Relaxed point defects in HgSe31Mg30Zn (Pm)

Each is one defect in a periodic cell, named by the atoms that it adds and removes. Nearby atoms may have rearranged, and its site needn't be the most stable one. Unless it was free, the lattice is the bulk crystal's, which may come from another functional.

One Hg vacancy (Mg30Se31Zn, charge -4), relaxed in r2SCAN+rVV10:
62
Lattice="-0.0052 0 10.8782 10.9105 0 -0.0052 0 10.9115 0" pbc="T T T"
Mg 8.219 5.37 0.01
Mg 2.778 5.469 -0.002
Se 8.089 8.038 -0.001
Mg 5.396 8.206 0.017
Mg 10.839 8.238 0.123
Mg 8.19 10.737 0.07
Zn 0.124 10.903 0.11
Mg 2.721 2.62 2.621
Mg 8.285 2.644 2.683
Se 0.04 2.805 2.696
Se 5.516 2.751 2.719
Mg 0.055 5.442 2.723
Mg 5.485 5.443 2.703
Se 8.191 5.426 2.729
Se 2.801 5.455 2.738
Se 5.486 8.135 2.739
Mg 8.258 8.214 2.714
Mg 2.678 8.289 2.657
Mg 5.444 10.898 2.669
Se 8.121 10.885 2.735
Se 0.008 8.048 2.794
Se 2.826 10.91 2.768
Mg 0.068 2.696 5.334
Mg 2.712 0.013 5.377
Mg 5.495 2.702 5.408
Se 8.216 2.734 5.429
Se 2.799 2.777 5.414
Mg 8.241 5.443 5.422
Mg 2.757 5.467 5.411
Se 5.514 5.455 5.448
Se 2.783 8.158 5.442
Mg 5.479 8.207 5.43
Mg 0.045 8.259 5.42
Mg 8.281 10.897 5.395
Se 0.004 0.022 5.515
Se 5.569 0 5.492
Se 0.032 5.49 5.471
Se 8.206 8.161 5.458
Se 2.801 0.025 8.05
Se 0.049 2.876 8.017
Se 5.525 2.748 8.125
Mg 0.06 5.539 8.149
Se 2.788 5.483 8.109
Se 8.211 5.454 8.136
Se 5.497 8.175 8.141
Mg 5.463 0.012 8.203
Mg 0.13 0.176 8.155
Mg 2.771 2.694 8.177
Mg 8.261 2.71 8.153
Mg 5.489 5.465 8.168
Se 0.023 8.245 8.17
Mg 8.229 8.199 8.184
Mg 2.743 8.27 8.204
Se 8.278 10.91 8.21
Mg 0.178 2.659 10.756
Se 2.844 2.862 10.834
Se 10.903 5.452 10.826
Se 5.56 10.884 10.838
Mg 5.476 2.654 10.871
Se 8.228 2.664 10.851
Se 5.531 5.42 10.862
Se 2.748 8.102 10.863

One Hg vacancy (Mg30Se31Zn, charge -1, atomic moments summing to 0.4 μB), loosely relaxed in r2SCAN+rVV10:
62
Lattice="-0.0052 0 10.8782 10.9105 0 -0.0052 0 10.9115 0" pbc="T T T"
Mg 7.907 0 0.038
Mg 5.44 2.72 0.017
Mg 0.047 2.824 0.049
Mg 2.746 5.449 0.012
Mg 8.185 5.453 0.015
Mg 5.442 8.186 0.017
Mg 0.047 8.072 0.051
Zn 2.519 10.892 0.08
Se 8.093 0 2.661
Mg 2.69 2.672 2.713
Mg 8.234 2.679 2.723
Se 0.002 2.799 2.684
Se 5.468 2.758 2.715
Mg 0.012 5.453 2.726
Se 2.765 5.455 2.721
Mg 5.462 5.453 2.722
Se 8.166 5.456 2.71
Se 0.008 8.106 2.685
Se 5.467 8.148 2.713
Mg 2.693 8.235 2.713
Mg 8.24 8.235 2.72
Se 2.804 10.91 2.699
Mg 5.439 10.909 2.713
Mg 8.222 0.002 5.35
Mg 2.671 0.001 5.374
Se 10.885 0.001 5.374
Mg 0.015 2.674 5.361
Se 2.736 2.738 5.447
Mg 5.461 2.718 5.426
Mg 2.73 5.455 5.421
Mg 8.196 5.458 5.422
Mg 0.016 8.238 5.361
Se 2.739 8.173 5.449
Mg 5.465 8.193 5.424
Se 8.196 8.183 5.45
Se 5.485 0 5.475
Se 8.195 2.732 5.454
Se 0.003 5.456 5.485
Se 5.469 5.456 5.453
Mg 0.037 0.002 7.938
Mg 0.014 5.456 8.142
Mg 5.461 5.453 8.149
Se 2.705 10.91 8.137
Mg 5.433 10.91 8.139
Se 8.234 0.001 8.231
Se 0.006 2.677 8.219
Mg 2.731 2.702 8.168
Se 5.468 2.73 8.167
Mg 8.199 2.719 8.158
Se 2.736 5.454 8.154
Se 8.195 5.456 8.167
Se 0.006 8.236 8.22
Mg 2.735 8.205 8.162
Se 5.474 8.177 8.168
Mg 8.202 8.194 8.156
Se 10.886 5.452 10.812
Se 5.284 10.908 10.814
Se 8.224 2.67 10.869
Se 2.716 2.753 10.871
Se 5.489 5.455 10.856
Se 2.717 8.156 10.863
Se 8.23 8.243 10.87

One Hg vacancy (Mg30Se31Zn, charge -3, atomic moments summing to 0.4 μB), relaxed in r2SCAN+rVV10:
62
Lattice="-0.0052 0 10.8782 10.9105 0 -0.0052 0 10.9115 0" pbc="T T T"
Mg 0.109 2.739 0.023
Mg 5.454 2.678 0.004
Mg 8.226 5.448 0.007
Mg 2.794 5.461 0.002
Mg 5.448 8.225 0.006
Mg 8.079 10.891 0.027
Mg 0.074 8.167 0.056
Zn 0.406 10.907 0.344
Mg 5.421 10.908 2.641
Se 2.78 -0.001 2.721
Mg 2.714 2.635 2.652
Mg 8.27 2.673 2.702
Se 0.026 2.828 2.734
Se 5.508 2.756 2.721
Mg 0.053 5.451 2.734
Se 2.798 5.455 2.741
Mg 5.482 5.454 2.705
Se 8.189 5.451 2.719
Se 5.503 8.152 2.72
Mg 8.276 8.234 2.704
Mg 2.71 8.274 2.655
Se 8.125 10.908 2.68
Se 0.028 8.061 2.751
Mg 2.693 0.002 5.356
Se 10.895 0.002 5.428
Mg 0.055 2.68 5.384
Mg 5.483 2.707 5.418
Se 8.213 2.735 5.445
Se 2.778 2.759 5.433
Mg 2.76 5.455 5.413
Se 5.513 5.454 5.448
Mg 8.232 5.455 5.417
Mg 0.052 8.233 5.389
Se 2.779 8.153 5.439
Mg 5.484 8.202 5.417
Se 8.214 8.174 5.444
Mg 8.259 10.908 5.356
Se 5.546 -0.001 5.473
Se 0.027 5.455 5.491
Mg 0.078 0.019 8.027
Se 2.736 0.001 8.055
Se 0.037 2.737 8.143
Se 5.511 2.734 8.139
Se 2.774 5.458 8.112
Se 8.216 5.454 8.144
Se 5.512 8.172 8.139
Mg 5.418 -0.001 8.182
Mg 2.762 2.673 8.198
Mg 8.236 2.712 8.16
Mg 0.055 5.461 8.152
Mg 5.482 5.452 8.159
Se 0.029 8.201 8.156
Mg 2.759 8.239 8.194
Mg 8.233 8.196 8.161
Se 8.275 10.91 8.205
Se -0.005 5.455 10.829
Se 5.487 10.906 10.815
Se 8.224 2.706 10.859
Se 2.804 2.851 10.856
Se 5.555 5.454 10.856
Se 2.786 8.08 10.854
Se 8.21 8.175 10.866

One Se vacancy (HgMg30Se30Zn, charge +2), relaxed in r2SCAN+rVV10:
62
Lattice="-0.0052 0 10.8782 10.9105 0 -0.0052 0 10.9115 0" pbc="T T T"
Mg 5.455 2.724 0.002
Mg 2.742 5.445 0.011
Se 5.45 5.43 0.005
Mg 8.171 5.449 0.012
Se 2.682 8.234 0.01
Mg 5.456 8.166 -0.002
Se 8.229 8.193 0.007
Zn 3.006 10.881 0.003
Mg 8.112 10.89 0.034
Se 2.622 2.646 0.077
Se 8.293 2.684 0.084
Se 0.009 5.35 0.065
Hg 0.096 0.032 0.956
Se 2.74 0.057 2.61
Se 10.907 8.317 2.639
Se 8.121 0.043 2.698
Mg 2.918 2.7 2.738
Mg 7.977 2.686 2.745
Se 5.446 2.778 2.709
Se 2.64 5.386 2.717
Se 8.256 5.394 2.716
Mg 5.453 5.485 2.731
Mg 10.902 5.777 2.73
Mg 2.699 8.238 2.727
Se 5.44 8.16 2.706
Mg 8.198 8.248 2.73
Mg 5.455 10.903 2.715
Se 0.014 0.059 5.324
Se 2.667 2.708 5.397
Se 8.241 2.718 5.394
Se -0.001 5.401 5.388
Se 5.449 5.437 5.437
Mg 2.726 5.457 5.446
Mg 8.178 5.46 5.441
Se 2.707 8.189 5.44
Mg 5.454 8.185 5.436
Se 8.195 8.182 5.439
Mg 10.905 8.269 5.372
Mg 2.682 10.894 5.365
Mg 8.228 10.895 5.383
Se 5.424 0.014 5.459
Mg 5.451 2.721 5.453
Mg -0.002 2.684 5.632
Mg 0.005 10.877 7.885
Mg 5.447 5.463 8.149
Mg 10.904 5.463 8.126
Mg 5.452 10.895 8.134
Se 8.253 0.008 8.215
Mg 2.728 2.713 8.171
Se 5.449 2.72 8.181
Mg 8.168 2.714 8.162
Se 10.902 2.688 8.177
Se 2.703 5.43 8.178
Se 8.194 5.427 8.176
Mg 2.723 8.182 8.164
Se 5.446 8.182 8.167
Mg 8.17 8.181 8.158
Se 10.902 8.193 8.19
Se 2.646 0.008 8.316
Mg 0.001 2.759 10.69
Se 5.478 0.011 10.831
Mg -0.003 7.952 10.863

One Se vacancy (HgMg30Se30Zn, charge -2), relaxed in r2SCAN+rVV10:
62
Lattice="-0.0052 0 10.8782 10.9105 0 -0.0052 0 10.9115 0" pbc="T T T"
Mg 7.496 0.034 0.018
Mg 5.43 2.705 0.004
Mg 10.875 2.694 0.037
Se 2.746 2.804 0.003
Mg 2.697 5.401 0.022
Se 5.484 5.429 0
Mg 8.148 5.448 0.018
Mg 5.364 8.098 0.016
Mg 10.883 8.097 0.033
Se 8.128 8.261 -0.003
Hg 1.191 10.898 0.04
Zn 3.856 10.891 0.038
Se 8.01 0.008 2.632
Mg 2.651 2.66 2.723
Mg 8.207 2.686 2.717
Se 5.441 2.75 2.72
Se 10.876 2.798 2.704
Mg 5.417 5.47 2.732
Se 8.123 5.47 2.72
Mg 10.899 5.459 2.718
Se 10.878 8.123 2.683
Se 5.421 8.197 2.69
Mg 8.207 8.25 2.708
Mg 2.65 8.279 2.687
Se 2.735 5.454 2.757
Se 2.791 0.02 2.895
Mg 5.387 0.024 2.895
Mg 2.642 0.009 5.444
Mg 8.196 0.013 5.386
Mg 5.424 2.727 5.438
Mg 10.901 2.665 5.378
Mg 2.692 5.461 5.435
Mg 8.168 5.47 5.429
Mg 5.419 8.214 5.436
Se 8.15 8.194 5.447
Mg 10.9 8.25 5.367
Se 5.523 0.004 5.55
Se 8.16 2.745 5.453
Se 2.712 2.781 5.459
Se 5.455 5.483 5.458
Se 10.863 5.477 5.472
Se 2.716 8.149 5.458
Se 10.827 10.907 5.533
Se 2.76 0.003 8.049
Se 2.71 5.453 8.133
Mg 5.429 0.036 8.248
Mg 10.9 0.015 8.165
Mg 2.698 2.713 8.172
Mg 8.172 2.725 8.164
Se 10.887 2.737 8.178
Se 5.436 2.756 8.159
Mg 5.421 5.469 8.169
Se 8.149 5.467 8.167
Mg 10.897 5.46 8.156
Mg 2.691 8.209 8.183
Se 5.44 8.209 8.209
Mg 8.168 8.213 8.164
Se 10.876 8.195 8.208
Se 8.163 0.013 8.274
Se 10.818 5.41 10.84
Se 8.154 2.682 10.873
Se 2.68 7.975 10.861

One Se vacancy (HgMg30Se30Zn, charge -1, atomic moments summing to 0.4 μB), relaxed in r2SCAN+rVV10:
62
Lattice="-0.0052 0 10.8782 10.9105 0 -0.0052 0 10.9115 0" pbc="T T T"
Zn 3.971 0.031 0.015
Mg 7.621 0.024 0.032
Se 8.158 2.674 0.002
Se 2.735 2.769 0.002
Mg 5.427 2.769 0.021
Mg 2.701 5.435 0.022
Se 5.468 5.443 -0.001
Mg 8.145 5.452 0.023
Mg 5.382 8.095 0.025
Mg 10.878 8.071 0.046
Se 8.123 8.261 0.001
Mg 10.881 2.782 0.05
Hg 0.996 10.894 0.148
Se 8.022 0.006 2.632
Mg 2.657 2.673 2.722
Se 5.44 2.744 2.718
Mg 8.208 2.689 2.729
Se 10.882 2.792 2.699
Se 2.732 5.453 2.743
Mg 5.419 5.465 2.742
Se 8.123 5.464 2.721
Mg 10.893 5.455 2.73
Se 10.882 8.117 2.686
Mg 2.656 8.245 2.705
Se 5.429 8.188 2.699
Mg 8.208 8.239 2.722
Se 2.809 0.007 2.767
Mg 5.41 0.014 2.865
Mg 2.642 0.004 5.406
Mg 8.192 0.008 5.372
Mg 5.423 2.727 5.446
Mg 10.894 2.666 5.379
Mg 2.69 5.458 5.434
Mg 8.163 5.464 5.434
Mg 5.418 8.202 5.439
Mg 10.891 8.243 5.37
Se 5.491 0.004 5.512
Se 8.156 2.734 5.461
Se 2.707 2.754 5.456
Se 5.443 5.47 5.47
Se 10.869 5.464 5.486
Se 2.707 8.164 5.455
Se 8.149 8.194 5.454
Se 10.836 10.908 5.474
Mg 0.005 0.003 8.083
Se 2.74 0.001 8.096
Mg 5.416 0.021 8.174
Mg 2.694 2.705 8.174
Se 5.435 2.727 8.191
Mg 8.167 2.725 8.168
Se 10.881 2.702 8.215
Se 2.706 5.453 8.151
Mg 5.42 5.462 8.17
Se 8.148 5.462 8.177
Mg 10.892 5.454 8.158
Mg 2.69 8.211 8.18
Se 5.436 8.214 8.213
Mg 8.165 8.202 8.165
Se 10.874 8.212 8.226
Se 8.158 0.008 8.283
Se 10.832 5.434 10.839
Se 2.697 8.078 10.87

One interstitial Mg atom (HgMg31Se31Zn, charge +2), loosely relaxed in r2SCAN+rVV10:
64
Lattice="-0.0052 0 10.8782 10.9105 0 -0.0052 0 10.9115 0" pbc="T T T"
Zn 3.081 0.001 0.011
Se 5.489 0.011 0.016
Mg 8.08 0.007 0.02
Se 2.667 2.632 0.02
Se 8.22 2.692 0.02
Mg 5.45 2.754 0.021
Mg 10.883 2.931 0.018
Se 0.005 5.454 0.024
Mg 2.739 5.454 0.02
Se 5.434 5.464 0.02
Mg 8.152 5.462 0.021
Mg 10.877 7.969 0.019
Mg 5.454 8.173 0.022
Se 8.219 8.233 0.018
Se 2.665 8.285 0.02
Hg 0.287 10.892 0.019
Se 2.657 0.01 2.641
Se 8.225 0.012 2.701
Mg 2.713 2.744 2.742
Se 5.431 2.726 2.726
Mg 8.151 2.748 2.746
Se 10.891 2.681 2.696
Se 2.696 5.467 2.723
Se 8.175 5.467 2.725
Mg 2.712 8.19 2.74
Se 5.433 8.21 2.726
Mg 8.153 8.187 2.744
Se 10.887 8.248 2.691
Mg 5.451 0.013 2.752
Mg 5.436 5.469 2.75
Mg 10.889 5.464 2.758
Mg 10.873 0.011 2.934
Se 0.004 0.004 5.44
Mg 2.731 0.01 5.453
Se 5.427 0.01 5.455
Mg 8.149 0.009 5.456
Se 2.695 2.715 5.459
Mg 5.434 2.749 5.459
Se 8.175 2.723 5.456
Mg 10.889 2.754 5.459
Mg 2.719 5.463 5.459
Se 5.434 5.466 5.46
Mg 8.155 5.466 5.457
Se 10.895 5.465 5.457
Se 2.694 8.215 5.455
Mg 5.435 8.183 5.458
Se 8.175 8.209 5.457
Mg 10.888 8.173 5.456
Mg 10.873 0.014 7.963
Mg 5.446 0.014 8.16
Se 8.213 0.009 8.22
Mg 2.707 2.743 8.175
Se 5.431 2.724 8.192
Mg 8.151 2.746 8.17
Se 10.884 2.693 8.224
Se 2.692 5.464 8.198
Mg 5.432 5.466 8.169
Se 8.173 5.465 8.192
Mg 10.887 5.46 8.158
Mg 2.709 8.188 8.171
Se 5.428 8.211 8.193
Mg 8.15 8.185 8.17
Se 10.887 8.238 8.229
Se 2.658 0.011 8.305

One interstitial Mg atom (HgMg31Se31Zn, charge +1, atomic moments summing to 0.5 μB), loosely relaxed in r2SCAN+rVV10:
64
Lattice="-0.0052 0 10.8782 10.9105 0 -0.0052 0 10.9115 0" pbc="T T T"
Se 5.443 0.018 0.009
Se 8.222 2.687 0.025
Se 2.722 2.795 0.014
Mg 5.449 2.763 0.022
Mg 0.013 2.915 0.023
Mg 2.744 5.491 0.017
Se 5.46 5.476 0.019
Mg 8.148 5.453 0.026
Se 10.881 5.461 0.02
Mg 10.835 8.001 0.041
Se 2.658 8.211 0.015
Mg 5.42 8.188 0.024
Se 8.167 8.199 0.029
Mg 8.175 10.888 0.045
Hg 0.357 10.869 0.064
Se 2.649 0.015 2.718
Mg 5.416 0.008 2.743
Mg 2.716 2.738 2.727
Se 5.438 2.734 2.735
Mg 8.152 2.733 2.746
Se 10.887 2.675 2.693
Se 2.693 5.471 2.741
Mg 5.427 5.466 2.747
Se 8.171 5.456 2.737
Mg 2.703 8.202 2.731
Se 5.423 8.198 2.735
Se 10.873 8.214 2.723
Se 8.168 10.909 2.732
Mg 10.889 5.454 2.762
Mg 8.139 8.177 2.752
Mg 10.827 10.894 2.909
Mg 2.737 0.015 5.424
Se 5.456 0.012 5.446
Se 10.876 0.004 5.437
Se 2.697 2.746 5.45
Mg 8.146 0.002 5.465
Mg 5.435 2.743 5.46
Se 8.184 2.724 5.464
Mg 10.902 2.742 5.458
Mg 2.718 5.47 5.455
Se 5.445 5.465 5.462
Mg 8.156 5.459 5.463
Se 10.885 5.454 5.468
Se 2.691 8.193 5.453
Mg 5.427 8.189 5.46
Se 8.172 8.194 5.466
Mg 10.888 8.169 5.466
Mg 0.011 0.011 7.996
Se 2.724 0.018 8.117
Mg 5.449 0.011 8.151
Se 8.219 0.002 8.224
Mg 2.725 2.739 8.176
Se 5.449 2.733 8.184
Mg 8.163 2.733 8.181
Se 10.901 2.683 8.231
Se 2.696 5.474 8.172
Mg 5.434 5.466 8.174
Se 8.182 5.457 8.189
Mg 10.901 5.458 8.168
Mg 2.713 8.207 8.178
Se 5.436 8.2 8.185
Mg 8.151 8.184 8.182
Se 10.885 8.24 8.231
Zn 2.976 0.086 10.803

One interstitial Hg atom (Hg2Mg30Se31Zn, charge +2), relaxed in r2SCAN+rVV10:
64
Lattice="-0.0052 0 10.8782 10.9105 0 -0.0052 0 10.9115 0" pbc="T T T"
Zn 3.062 0.008 0.021
Se 5.473 0.026 0.021
Mg 8.048 0.014 0.026
Se 2.649 2.64 0.04
Se 8.22 2.693 0.039
Mg 5.437 2.765 0.032
Mg 10.878 2.95 0.022
Mg 2.725 5.463 0.033
Se 5.421 5.476 0.034
Mg 8.138 5.47 0.035
Se 10.902 5.469 0.025
Mg 10.864 7.979 0.027
Mg 5.439 8.188 0.035
Se 8.209 8.248 0.034
Se 2.643 8.309 0.04
Se 2.737 0.032 2.649
Se 8.134 0.017 2.716
Se 5.428 2.744 2.737
Se 10.892 2.787 2.717
Se 2.695 5.485 2.735
Se 8.161 5.481 2.738
Se 5.423 8.217 2.737
Se 10.871 8.178 2.709
Mg 5.446 0.027 2.772
Hg 10.893 0.05 2.831
Mg 2.724 2.773 2.761
Mg 8.137 2.77 2.763
Mg 5.431 5.484 2.764
Mg 10.882 5.493 2.774
Mg 2.712 8.197 2.76
Mg 8.135 8.192 2.762
Mg 2.713 0.018 5.485
Se 5.416 0.022 5.477
Mg 8.14 0.009 5.478
Se 10.889 0.009 5.505
Se 2.688 2.723 5.472
Se 8.169 2.728 5.47
Mg 5.427 2.756 5.476
Mg 10.882 2.763 5.48
Mg 2.704 5.472 5.477
Se 5.42 5.475 5.472
Mg 8.145 5.47 5.472
Se 10.883 5.483 5.477
Se 2.686 8.224 5.469
Mg 5.423 8.195 5.475
Se 8.16 8.21 5.472
Mg 10.875 8.19 5.475
Mg 10.865 0.028 8.018
Mg 5.432 0.025 8.173
Se 8.194 0.021 8.232
Se 5.422 2.739 8.208
Se 10.876 2.711 8.232
Mg 2.699 2.755 8.191
Mg 8.144 2.754 8.185
Se 2.686 5.478 8.214
Mg 5.422 5.478 8.182
Se 8.161 5.474 8.209
Mg 10.879 5.473 8.169
Mg 2.696 8.202 8.187
Se 5.415 8.217 8.21
Mg 8.139 8.196 8.185
Se 10.876 8.24 8.239
Se 2.662 0.025 8.302
Hg 0.222 10.905 10.836

One interstitial Hg atom (Hg2Mg30Se31Zn, charge +4), loosely relaxed in r2SCAN+rVV10:
64
Lattice="-0.0052 0 10.8782 10.9105 0 -0.0052 0 10.9115 0" pbc="T T T"
Se 2.678 2.645 0.014
Se 5.523 5.463 -0.002
Se 8.439 2.564 0.199
Hg 0.309 10.881 0.5
Se 2.669 0.142 2.621
Se 2.799 5.541 2.645
Se 0.048 8.416 2.609
Mg 5.238 0.114 2.719
Mg 3.101 2.773 2.685
Se 5.586 2.79 2.699
Hg 0.412 3.241 2.703
Se 8.333 5.427 2.693
Mg 5.534 5.548 2.713
Mg 0.119 5.944 2.686
Mg 8.318 8.004 2.703
Mg 2.754 8.332 2.671
Se 5.524 8.29 2.674
Se 7.895 10.522 2.736
Mg 8.117 2.836 2.843
Se 9.954 0.785 3.004
Se 10.758 0.175 5.162
Mg 2.724 0.052 5.315
Mg 0.011 8.238 5.341
Se 2.679 2.783 5.351
Se 0.031 5.499 5.377
Mg 2.77 5.533 5.41
Se 5.48 5.504 5.409
Mg 5.464 8.232 5.424
Se 8.222 8.191 5.449
Se 2.712 8.267 5.377
Se 5.394 0.076 5.451
Se 8.206 2.739 5.454
Mg 5.465 2.803 5.477
Mg 8.186 5.482 5.474
Mg 8.011 10.877 5.582
Mg 10.895 2.867 5.655
Mg 5.426 0.041 8.131
Se 2.639 0.075 8.109
Mg 2.78 2.784 8.117
Se 2.739 5.486 8.144
Mg 5.489 5.517 8.131
Mg 0.044 5.563 8.102
Mg 2.766 8.232 8.09
Se 5.477 8.243 8.145
Mg 8.203 8.161 8.132
Se 0.033 8.312 8.099
Se 8.26 0.037 8.213
Se 0.021 2.694 8.167
Mg 8.194 2.737 8.168
Se 5.49 2.766 8.192
Se 8.248 5.421 8.186
Mg 0.007 0.025 8.428
Mg 0.079 2.962 10.645
Zn 3.021 0.01 10.69
Se 5.456 0.074 10.845
Mg 2.813 5.504 10.823
Mg 0.032 8.042 10.782
Mg 5.496 8.2 10.835
Se 8.266 8.198 10.823
Se 2.728 8.342 10.822
Mg 8.04 10.826 10.836
Mg 5.528 2.776 10.86
Se 0.072 5.487 10.867
Mg 8.222 5.463 10.858

One interstitial Hg atom (Hg2Mg30Se31Zn, charge -2), loosely relaxed in r2SCAN+rVV10:
64
Lattice="-0.0052 0 10.8782 10.9105 0 -0.0052 0 10.9115 0" pbc="T T T"
Mg 5.473 8.212 0.003
Se 8.266 8.265 0.005
Mg 0.053 8.093 0.11
Zn 2.99 10.851 0.124
Hg 10.787 10.715 2.118
Se 10.884 2.827 2.637
Mg 5.403 0.008 2.723
Se 7.934 0.016 2.722
Mg 2.694 2.684 2.668
Mg 8.165 2.707 2.696
Se 5.443 2.779 2.682
Mg 0.016 5.372 2.724
Se 2.768 5.44 2.724
Mg 5.45 5.461 2.698
Se 8.153 5.457 2.691
Mg 2.706 8.202 2.709
Se 5.458 8.15 2.701
Mg 8.197 8.215 2.73
Se 2.873 -0.001 2.827
Se 0.004 7.896 2.783
Se 10.866 0.017 5.306
Mg 0.01 2.735 5.339
Mg 2.752 0.014 5.377
Mg 8.198 0.027 5.366
Mg 5.444 2.733 5.398
Se 2.733 2.784 5.395
Se 8.175 2.774 5.41
Mg 2.734 5.468 5.41
Se 5.484 5.479 5.429
Mg 8.2 5.483 5.409
Mg 0.029 8.219 5.419
Se 2.749 8.154 5.435
Mg 5.465 8.218 5.423
Se 8.199 8.193 5.442
Se 5.532 0.017 5.451
Se 10.903 5.47 5.456
Mg 10.825 0.115 7.846
Se 2.776 0.026 7.914
Se 10.882 2.833 8.045
Mg 5.416 0.034 8.115
Se 8.125 0.04 8.118
Mg 2.701 2.711 8.131
Se 5.445 2.779 8.131
Mg 8.166 2.759 8.119
Mg 0.013 5.518 8.109
Se 2.736 5.481 8.109
Mg 5.445 5.489 8.132
Se 8.18 5.501 8.143
Se 5.471 8.193 8.159
Mg 8.188 8.235 8.157
Se -0.002 8.259 8.186
Mg 2.727 8.261 8.166
Hg 0.553 0.138 10.378
Se 5.5 0.007 10.811
Mg 5.424 2.733 10.849
Se 8.175 2.736 10.837
Se 2.719 2.856 10.842
Mg 10.875 2.868 10.781
Se 5.532 5.491 10.841
Se 10.872 5.468 10.795
Mg 8.457 0.059 10.852
Mg 2.773 5.446 10.864
Mg 8.196 5.493 10.865
Se 2.733 8.028 10.867

One interstitial Hg atom (Hg2Mg30Se31Zn, charge -4), relaxed in r2SCAN+rVV10:
64
Lattice="-0.0052 0 10.8782 10.9105 0 -0.0052 0 10.9115 0" pbc="T T T"
Mg 8.374 0.046 -0.001
Se 5.446 0.059 0.005
Mg 2.821 5.529 0.003
Mg 8.241 5.497 -0.002
Se 8.179 8.211 0.003
Mg 5.468 8.258 0.036
Zn 2.715 0.216 0.11
Mg 0.052 8.271 0.232
Hg 2.779 2.672 2.599
Se 10.757 2.68 2.576
Mg 5.475 0.047 2.712
Mg 8.245 2.736 2.661
Se 5.733 2.773 2.701
Mg 0.097 5.389 2.701
Mg 5.489 5.463 2.707
Se 8.246 5.53 2.72
Mg 2.789 8.186 2.737
Mg 8.241 8.217 2.734
Mg 0.123 10.749 2.692
Se 8.204 10.883 2.73
Se 2.795 5.665 2.757
Se 5.576 8.195 2.757
Se 0.007 8.07 2.881
Se 2.83 10.674 2.934
Mg 0.105 2.793 5.28
Se 0.027 0.068 5.445
Se 5.589 0.053 5.424
Mg 8.25 0.07 5.419
Mg 5.495 2.784 5.379
Se 8.242 2.802 5.438
Se 0.042 5.529 5.428
Mg 2.789 5.507 5.423
Se 5.545 5.527 5.437
Mg 8.252 5.507 5.419
Mg 2.836 0.072 5.46
Se 2.787 8.195 5.543
Se 8.241 8.234 5.48
Mg 0.083 8.257 5.527
Mg 5.491 8.254 5.456
Se 2.803 2.834 5.578
Se 2.825 0.058 8.03
Se 0.002 2.984 7.957
Se 8.162 0.077 8.137
Mg 2.792 2.818 8.092
Se 5.571 2.835 8.097
Mg 8.237 2.816 8.119
Mg 0.07 5.631 8.146
Se 2.779 5.63 8.106
Se 8.225 5.576 8.137
Mg 5.471 0.105 8.16
Mg 0.076 0.334 8.152
Mg 5.482 5.542 8.156
Mg 2.773 8.316 8.222
Se 5.531 8.258 8.168
Mg 8.235 8.29 8.191
Se 0.03 8.366 8.258
Mg 0.14 2.792 10.627
Se 2.848 2.99 10.576
Se 8.179 2.795 10.776
Hg 0.181 0.068 10.852
Mg 5.475 2.789 10.859
Se 0.014 5.527 10.862
Se 5.568 5.534 10.869
Se 2.793 8.103 10.869

One interstitial Hg atom (Hg2Mg30Se31Zn, charge +1, atomic moments summing to 0.6 μB), loosely relaxed in r2SCAN+rVV10:
64
Lattice="-0.0052 0 10.8782 10.9105 0 -0.0052 0 10.9115 0" pbc="T T T"
Zn 3.015 0.022 0.025
Se 2.658 2.645 0.038
Se 8.221 2.693 0.048
Mg 5.437 2.764 0.042
Mg 10.888 2.949 0.044
Mg 2.728 5.472 0.042
Se 5.431 5.483 0.03
Se 10.903 5.472 -0.005
Se 2.644 8.317 0.042
Mg 8.03 0.024 0.079
Mg 8.149 5.479 0.054
Mg 10.882 7.996 0.088
Mg 5.441 8.199 0.052
Se 8.227 8.266 0.058
Hg 10.821 10.89 2.583
Se 2.804 0.019 2.678
Se 5.423 2.767 2.741
Se 10.883 2.857 2.735
Se 2.717 5.473 2.734
Se 8.136 5.471 2.746
Se 5.42 8.183 2.744
Mg 5.4 0.018 2.78
Se 7.993 0.016 2.768
Mg 2.698 2.744 2.766
Mg 8.146 2.747 2.781
Mg 5.425 5.474 2.772
Mg 10.88 5.452 2.796
Se 10.877 8.043 2.771
Mg 2.695 8.201 2.773
Mg 8.144 8.196 2.789
Se 10.888 0.018 5.401
Mg 2.705 0.024 5.45
Se 5.416 0.022 5.506
Mg 8.146 0.023 5.47
Se 2.7 2.745 5.476
Se 8.161 2.747 5.49
Mg 5.428 2.755 5.475
Mg 10.887 2.753 5.459
Mg 2.707 5.477 5.474
Se 5.429 5.479 5.491
Mg 8.154 5.479 5.482
Se 10.889 5.471 5.521
Se 2.7 8.211 5.485
Mg 5.429 8.203 5.479
Se 8.159 8.209 5.495
Mg 10.884 8.193 5.473
Mg 10.902 0.034 7.94
Se 2.698 0.03 8.239
Mg 5.436 0.027 8.167
Se 8.202 0.026 8.238
Se 10.889 2.724 8.218
Mg 2.709 2.751 8.188
Se 5.434 2.752 8.215
Mg 8.159 2.754 8.196
Se 2.701 5.48 8.225
Mg 5.433 5.48 8.188
Se 8.164 5.483 8.227
Mg 10.889 5.476 8.175
Mg 2.707 8.213 8.193
Se 5.433 8.21 8.225
Mg 8.159 8.21 8.203
Se 10.889 8.245 8.242
Hg 0.169 0.029 10.708
Se 5.446 0.025 10.865
